Relaxed structures from a DFT study of Ta(CH3CH(CH2)CH3)(CH3)3Cl adsorbed on Al-terminated Al3Ta(110)

They can include metastable forms and reference structures, such as a clean host or a free molecule. Learned potentials proposed many of the starting structures, and made any amorphous part.

A slab (Al66C7ClH18Ta19), relaxed in rev-vdW-DF2 with the first 48 atoms held:
111
Lattice="10.8783 0 0 -2.7196 12.8247 0 0 0 27.5" pbc="T T F"
Al 1.36 2.138 6
Al 4.079 2.138 6
Al 6.799 2.138 6
Al 9.518 2.138 6
Al -1.36 6.412 6
Al 1.36 6.412 6
Al 4.079 6.412 6
Al 6.799 6.412 6
Al -1.36 10.687 6
Al 1.36 10.687 6
Al 4.079 10.687 6
Al 6.799 10.687 6
Al 0 0 7.36
Ta 2.72 0 7.36
Al 5.439 0 7.36
Ta 8.159 0 7.36
Ta 0 4.275 7.36
Al 2.72 4.275 7.36
Ta 5.439 4.275 7.36
Al 8.159 4.275 7.36
Al 0 8.55 7.36
Ta 2.72 8.55 7.36
Al 5.439 8.55 7.36
Ta 8.159 8.55 7.36
Al 1.36 2.138 8.72
Al 4.079 2.138 8.72
Al 6.799 2.138 8.72
Al 9.518 2.138 8.72
Al -1.36 6.412 8.72
Al 1.36 6.412 8.72
Al 4.079 6.412 8.72
Al 6.799 6.412 8.72
Al -1.36 10.687 8.72
Al 1.36 10.687 8.72
Al 4.079 10.687 8.72
Al 6.799 10.687 8.72
Ta 0 0 10.079
Al 2.72 0 10.079
Ta 5.439 0 10.079
Al 8.159 0 10.079
Al 0 4.275 10.079
Ta 2.72 4.275 10.079
Al 5.439 4.275 10.079
Ta 8.159 4.275 10.079
Ta 0 8.55 10.079
Al 2.72 8.55 10.079
Ta 5.439 8.55 10.079
Al 8.159 8.55 10.079
Al 1.357 2.143 11.415
Al 4.077 2.139 11.42
Al 6.799 2.134 11.415
Al 9.516 2.134 11.413
Al -1.358 6.404 11.388
Al 1.356 6.418 11.444
Al 4.081 6.413 11.408
Al 6.801 6.403 11.39
Al -1.358 10.695 11.39
Al 1.356 10.685 11.431
Al 4.079 10.687 11.392
Al 6.799 10.693 11.399
Ta -0.006 4.287 12.775
Ta 5.443 4.286 12.779
Ta 8.167 8.548 12.764
Ta -0.011 12.815 12.775
Ta 5.434 12.804 12.786
Ta 2.697 8.561 12.921
Al 10.868 0.022 12.99
Al 8.157 4.241 12.984
Al 2.72 4.306 13.028
Al -0.028 8.539 13.008
Al 5.465 8.529 12.951
Al 2.718 12.817 12.998
Al 6.838 6.393 14.004
Al 9.487 6.38 13.995
Al -1.402 10.709 14
Al 4.134 10.66 14.038
Al 6.822 10.688 14.021
Al 1.363 2.143 14.053
Al 4.076 2.138 14.062
Al 6.792 2.135 14.06
Al 9.518 2.14 14.053
Al 4.144 6.407 14.1
Al 1.324 6.364 14.201
Al 1.322 10.77 14.162
Ta 2.375 8.626 15.691
H -0.437 7.963 16.086
H 4.337 10.846 16.105
H 5.101 9.266 16.247
C 1.732 10.99 16.227
H 2.471 11.806 16.235
H 2.035 5.379 16.34
C 1.469 6.326 16.317
H 0.725 11.435 16.315
Cl 4.28 6.871 16.359
H -0.302 9.694 16.36
H 0.404 6.12 16.502
C 0.242 8.743 16.46
C 4.18 9.812 16.516
H 1.819 6.864 17.218
H 1.852 10.437 17.174
H 0.353 8.57 17.552
H 5.855 11.552 17.825
C 4.23 10.104 18.047
H 6.393 9.905 18.234
H 3.493 10.898 18.263
C 5.611 10.659 18.421
H 2.877 8.505 18.723
H 4.602 8.086 18.81
C 3.882 8.907 18.937
H 5.654 10.937 19.486
H 3.893 9.207 19.996

A slab (Al66C7ClH18Ta19), relaxed in rev-vdW-DF2 with the first 48 atoms held:
111
Lattice="10.8783 0 0 -2.7196 12.8247 0 0 0 27.5" pbc="T T F"
Al 1.36 2.138 6
Al 4.079 2.138 6
Al 6.799 2.138 6
Al 9.518 2.138 6
Al -1.36 6.412 6
Al 1.36 6.412 6
Al 4.079 6.412 6
Al 6.799 6.412 6
Al -1.36 10.687 6
Al 1.36 10.687 6
Al 4.079 10.687 6
Al 6.799 10.687 6
Al 0 0 7.36
Ta 2.72 0 7.36
Al 5.439 0 7.36
Ta 8.159 0 7.36
Ta 0 4.275 7.36
Al 2.72 4.275 7.36
Ta 5.439 4.275 7.36
Al 8.159 4.275 7.36
Al 0 8.55 7.36
Ta 2.72 8.55 7.36
Al 5.439 8.55 7.36
Ta 8.159 8.55 7.36
Al 1.36 2.138 8.72
Al 4.079 2.138 8.72
Al 6.799 2.138 8.72
Al 9.518 2.138 8.72
Al -1.36 6.412 8.72
Al 1.36 6.412 8.72
Al 4.079 6.412 8.72
Al 6.799 6.412 8.72
Al -1.36 10.687 8.72
Al 1.36 10.687 8.72
Al 4.079 10.687 8.72
Al 6.799 10.687 8.72
Ta 0 0 10.079
Al 2.72 0 10.079
Ta 5.439 0 10.079
Al 8.159 0 10.079
Al 0 4.275 10.079
Ta 2.72 4.275 10.079
Al 5.439 4.275 10.079
Ta 8.159 4.275 10.079
Ta 0 8.55 10.079
Al 2.72 8.55 10.079
Ta 5.439 8.55 10.079
Al 8.159 8.55 10.079
Al 1.358 2.133 11.42
Al 4.081 2.131 11.42
Al 6.799 2.142 11.388
Al 9.519 2.142 11.39
Al 1.365 6.409 11.408
Al 4.082 6.412 11.411
Al 6.799 6.416 11.41
Al 9.512 6.414 11.405
Al -1.359 10.686 11.434
Al 1.359 10.687 11.438
Al 4.074 10.682 11.408
Al 6.804 10.682 11.416
Ta 8.161 0.001 12.784
Ta -0.007 4.281 12.77
Ta 5.443 4.265 12.761
Ta 2.726 8.547 12.762
Ta 8.155 8.556 12.763
Al 0.001 8.527 12.908
Ta 2.722 0.009 12.981
Al 5.463 0.009 13.031
Al 10.859 0.016 13.023
Al 2.719 4.28 12.978
Al 8.156 4.318 12.975
Al 5.441 8.536 12.995
Al 6.833 2.173 13.994
Al 9.476 2.175 13.995
Al 6.796 6.415 14.047
Al 9.515 6.425 14.049
Al 4.099 10.657 14.038
Al 1.289 2.23 14.13
Al 4.13 2.213 14.124
Al 1.363 6.422 14.052
Al 4.08 6.413 14.051
Al -1.397 10.622 14.135
Al 1.403 10.611 14.139
Al 6.782 10.664 14.053
Ta 2.693 0.42 15.789
Cl 0.026 9.707 15.947
H 3.956 3.407 16.084
H 1.549 3.379 16.221
H 3.38 12.647 16.203
C 1.305 2.305 16.31
C 4.115 2.328 16.276
H 8.097 12.706 16.299
H 0.216 2.201 16.423
H 5.194 2.167 16.407
H 2.998 10.188 16.723
C -1.824 12.424 16.77
H -1.801 11.328 16.865
C 2.993 12.339 17.196
C 1.45 12.451 17.194
H 1.711 2.011 17.296
H 3.676 2.173 17.272
H 4.541 10.803 17.373
C 3.444 10.893 17.443
H 1.002 11.453 17.362
H -1.843 12.82 17.804
H 3.842 0.217 18.08
H 6.097 1.476 18.128
H 7.468 0.345 18.187
C 6.37 0.418 18.247
H 3.14 10.566 18.451
H 6.065 0.106 19.26

A slab (Al66C7ClH18Ta19), relaxed in rev-vdW-DF2 with the first 48 atoms held:
111
Lattice="10.8783 0 0 -2.7196 12.8247 0 0 0 27.5" pbc="T T F"
Al 1.36 2.138 6
Al 4.079 2.138 6
Al 6.799 2.138 6
Al 9.518 2.138 6
Al -1.36 6.412 6
Al 1.36 6.412 6
Al 4.079 6.412 6
Al 6.799 6.412 6
Al -1.36 10.687 6
Al 1.36 10.687 6
Al 4.079 10.687 6
Al 6.799 10.687 6
Al 0 0 7.36
Ta 2.72 0 7.36
Al 5.439 0 7.36
Ta 8.159 0 7.36
Ta 0 4.275 7.36
Al 2.72 4.275 7.36
Ta 5.439 4.275 7.36
Al 8.159 4.275 7.36
Al 0 8.55 7.36
Ta 2.72 8.55 7.36
Al 5.439 8.55 7.36
Ta 8.159 8.55 7.36
Al 1.36 2.138 8.72
Al 4.079 2.138 8.72
Al 6.799 2.138 8.72
Al 9.518 2.138 8.72
Al -1.36 6.412 8.72
Al 1.36 6.412 8.72
Al 4.079 6.412 8.72
Al 6.799 6.412 8.72
Al -1.36 10.687 8.72
Al 1.36 10.687 8.72
Al 4.079 10.687 8.72
Al 6.799 10.687 8.72
Ta 0 0 10.079
Al 2.72 0 10.079
Ta 5.439 0 10.079
Al 8.159 0 10.079
Al 0 4.275 10.079
Ta 2.72 4.275 10.079
Al 5.439 4.275 10.079
Ta 8.159 4.275 10.079
Ta 0 8.55 10.079
Al 2.72 8.55 10.079
Ta 5.439 8.55 10.079
Al 8.159 8.55 10.079
Al 1.355 2.139 11.412
Al 4.083 2.132 11.415
Al 6.801 2.134 11.413
Al 9.518 2.141 11.411
Al -1.357 6.406 11.411
Al 1.359 6.412 11.412
Al 4.08 6.411 11.406
Al 6.796 6.406 11.413
Al -1.361 10.695 11.387
Al 1.358 10.685 11.424
Al 4.081 10.684 11.427
Al 6.799 10.695 11.388
Ta 0 4.286 12.774
Ta 5.443 4.273 12.772
Ta 8.158 8.552 12.778
Ta -0.004 12.819 12.778
Ta 5.444 12.812 12.766
Al 2.721 4.259 12.936
Ta 2.72 8.558 12.938
Al -0.001 0.038 12.98
Al 8.16 4.261 12.999
Al -0.028 8.572 12.993
Al 5.464 8.566 13.007
Al 2.72 12.802 13
Al 9.517 2.136 14.048
Al 6.824 6.393 14.047
Al 9.495 6.396 14.047
Al -1.4 10.719 13.992
Al 6.831 10.717 13.996
Al 1.361 2.144 14.059
Al 4.083 2.137 14.061
Al 6.8 2.128 14.051
Al 1.309 6.376 14.084
Al 4.138 6.359 14.069
Al 1.3 10.726 14.148
Al 4.13 10.732 14.154
Ta 2.708 8.777 15.738
Cl 2.794 5.953 16.047
H 5.054 7.291 16.245
H 3.684 11.898 16.226
C 1.303 10.72 16.302
C 4.035 10.852 16.263
H 1.571 11.792 16.279
H 0.211 10.64 16.391
H 5.128 10.858 16.392
H -0.094 8.638 16.464
H 0.545 6.999 16.625
C 0.812 8.063 16.701
H 5.398 8.921 16.731
C 4.608 8.152 16.784
H 3.659 10.448 17.216
H 1.683 10.361 17.276
H 1.034 8.231 17.778
H 5.985 6.161 18.113
H 3.651 6.973 18.342
C 4.462 7.72 18.264
C 5.754 7.039 18.735
H 6.606 7.735 18.662
H 3.127 9.322 18.977
H 4.866 9.681 19.144
C 4.111 8.879 19.203
H 5.675 6.706 19.782
H 4.071 8.534 20.247

A slab (Al66C7ClH18Ta19), relaxed in rev-vdW-DF2 with the first 48 atoms held:
111
Lattice="10.8783 0 0 -2.7196 12.8247 0 0 0 27.5" pbc="T T F"
Al 1.36 2.138 6
Al 4.079 2.138 6
Al 6.799 2.138 6
Al 9.518 2.138 6
Al -1.36 6.412 6
Al 1.36 6.412 6
Al 4.079 6.412 6
Al 6.799 6.412 6
Al -1.36 10.687 6
Al 1.36 10.687 6
Al 4.079 10.687 6
Al 6.799 10.687 6
Al 0 0 7.36
Ta 2.72 0 7.36
Al 5.439 0 7.36
Ta 8.159 0 7.36
Ta 0 4.275 7.36
Al 2.72 4.275 7.36
Ta 5.439 4.275 7.36
Al 8.159 4.275 7.36
Al 0 8.55 7.36
Ta 2.72 8.55 7.36
Al 5.439 8.55 7.36
Ta 8.159 8.55 7.36
Al 1.36 2.138 8.72
Al 4.079 2.138 8.72
Al 6.799 2.138 8.72
Al 9.518 2.138 8.72
Al -1.36 6.412 8.72
Al 1.36 6.412 8.72
Al 4.079 6.412 8.72
Al 6.799 6.412 8.72
Al -1.36 10.687 8.72
Al 1.36 10.687 8.72
Al 4.079 10.687 8.72
Al 6.799 10.687 8.72
Ta 0 0 10.079
Al 2.72 0 10.079
Ta 5.439 0 10.079
Al 8.159 0 10.079
Al 0 4.275 10.079
Ta 2.72 4.275 10.079
Al 5.439 4.275 10.079
Ta 8.159 4.275 10.079
Ta 0 8.55 10.079
Al 2.72 8.55 10.079
Ta 5.439 8.55 10.079
Al 8.159 8.55 10.079
Al 1.363 2.14 11.414
Al 4.087 2.134 11.402
Al 6.799 2.143 11.431
Al 9.518 2.139 11.398
Al 1.352 6.413 11.415
Al 4.073 6.416 11.415
Al 6.793 6.406 11.417
Al 9.516 6.413 11.416
Al -1.353 10.679 11.423
Al 1.362 10.685 11.412
Al 4.075 10.683 11.438
Al 6.804 10.685 11.384
Ta 8.148 0.001 12.81
Ta -0.013 4.276 12.794
Ta 5.421 4.264 12.785
Ta 2.702 8.571 12.78
Ta 8.144 8.552 12.78
Ta 0.006 12.806 12.751
Al -2.694 12.817 12.944
Al 2.698 4.292 13.001
Al 8.154 4.269 12.977
Al -0.021 8.559 12.952
Al 5.431 8.557 12.981
Al 2.702 12.816 13.075
Al 9.557 2.099 14.021
Al 4.019 2.152 14.02
Al 6.823 10.708 13.988
Al 1.363 2.115 14.058
Al 1.356 6.437 14.058
Al 4.066 6.421 14.056
Al 6.782 6.408 14.061
Al 9.506 6.422 14.064
Al -1.381 10.685 14.145
Al 1.318 10.66 14.113
Al 6.756 2.233 14.191
Al 4.048 10.587 14.211
Ta 7.638 0.003 15.581
H 7.559 12.628 15.903
Cl -0.068 10.404 16.127
H 7.91 3.228 16.204
C 7.258 2.339 16.252
C 4.636 10.519 16.298
H 4.958 0.822 16.378
H 5.488 9.824 16.365
H 3.709 9.936 16.457
C 5.67 0.019 16.63
H 6.277 2.646 16.648
H 2.381 11.903 16.654
C 6.82 12.714 16.733
H 1.259 0.858 16.99
H 7.728 1.727 17.051
H 4.698 11.154 17.203
H 9.926 1.964 17.255
H 6.883 11.739 17.26
H 5.988 0.211 17.679
C 10.072 0.963 17.708
C 0.7 0.788 17.938
H -1.805 12.622 18.37
H 1.095 1.555 18.625
H 8.24 1.054 18.931
C 9.328 0.917 19.045
H 6.765 12.764 19.53
H 9.689 1.695 19.734

A slab (Al66C7ClH18Ta19), relaxed in rev-vdW-DF2 with the first 48 atoms held:
111
Lattice="10.8783 0 0 -2.7196 12.8247 0 0 0 27.5" pbc="T T F"
Al 1.36 2.138 6
Al 4.079 2.138 6
Al 6.799 2.138 6
Al 9.518 2.138 6
Al -1.36 6.412 6
Al 1.36 6.412 6
Al 4.079 6.412 6
Al 6.799 6.412 6
Al -1.36 10.687 6
Al 1.36 10.687 6
Al 4.079 10.687 6
Al 6.799 10.687 6
Al 0 0 7.36
Ta 2.72 0 7.36
Al 5.439 0 7.36
Ta 8.159 0 7.36
Ta 0 4.275 7.36
Al 2.72 4.275 7.36
Ta 5.439 4.275 7.36
Al 8.159 4.275 7.36
Al 0 8.55 7.36
Ta 2.72 8.55 7.36
Al 5.439 8.55 7.36
Ta 8.159 8.55 7.36
Al 1.36 2.138 8.72
Al 4.079 2.138 8.72
Al 6.799 2.138 8.72
Al 9.518 2.138 8.72
Al -1.36 6.412 8.72
Al 1.36 6.412 8.72
Al 4.079 6.412 8.72
Al 6.799 6.412 8.72
Al -1.36 10.687 8.72
Al 1.36 10.687 8.72
Al 4.079 10.687 8.72
Al 6.799 10.687 8.72
Ta 0 0 10.079
Al 2.72 0 10.079
Ta 5.439 0 10.079
Al 8.159 0 10.079
Al 0 4.275 10.079
Ta 2.72 4.275 10.079
Al 5.439 4.275 10.079
Ta 8.159 4.275 10.079
Ta 0 8.55 10.079
Al 2.72 8.55 10.079
Ta 5.439 8.55 10.079
Al 8.159 8.55 10.079
Al 1.357 2.136 11.413
Al 4.082 2.148 11.421
Al 6.799 2.138 11.424
Al 9.514 2.127 11.421
Al -1.357 6.413 11.391
Al 1.362 6.415 11.38
Al 4.083 6.419 11.428
Al 6.797 6.415 11.434
Al -1.36 10.682 11.381
Al 1.359 10.684 11.377
Al 4.081 10.689 11.423
Al 6.798 10.687 11.473
Ta 8.189 8.546 12.737
Ta 2.715 0.007 12.783
Ta 0.003 4.265 12.788
Ta 5.44 4.3 12.795
Ta 2.715 8.549 12.786
Ta 5.429 12.803 12.785
Al 5.468 8.574 12.913
Al 2.725 4.293 13
Al 8.157 4.276 13.029
Al -0.001 8.546 12.978
Al 2.718 12.817 13.002
Al 8.145 12.792 13.021
Al 1.355 2.137 14.047
Al -1.351 6.44 14.004
Al 1.314 6.432 13.981
Al -1.35 10.645 13.988
Al 1.311 10.669 13.972
Al 6.798 2.13 14.064
Al 9.499 2.113 14.06
Al 4.091 2.152 14.06
Al 4.103 6.462 14.141
Al 4.082 10.66 14.133
Al 6.805 6.431 14.154
Al 6.785 10.677 14.321
Ta 5.118 8.568 15.726
H 3.355 5.787 15.86
H 3.292 11.303 15.868
H -2.162 12.623 16.11
H -1.854 10.087 16.246
C 3.805 6.712 16.314
C 3.763 10.39 16.321
Cl 7.023 7.019 16.431
C 6.903 10.585 16.375
H 2.918 7.237 16.705
H 2.887 9.827 16.687
H 6.35 11.49 16.687
C 8.337 10.628 16.947
H 6.386 9.791 16.972
H 4.395 6.298 17.142
C -2.066 12.079 17.064
H 4.308 10.813 17.174
H -1.011 12.131 17.374
H -2.672 12.611 17.816
C 4.901 8.562 18.013
H 8.177 8.861 18.231
H 3.835 8.485 18.278
C 8.472 9.917 18.298
H 5.416 7.697 18.455
H 5.28 9.465 18.518
H -1.366 9.96 18.66
H 7.832 10.404 19.052
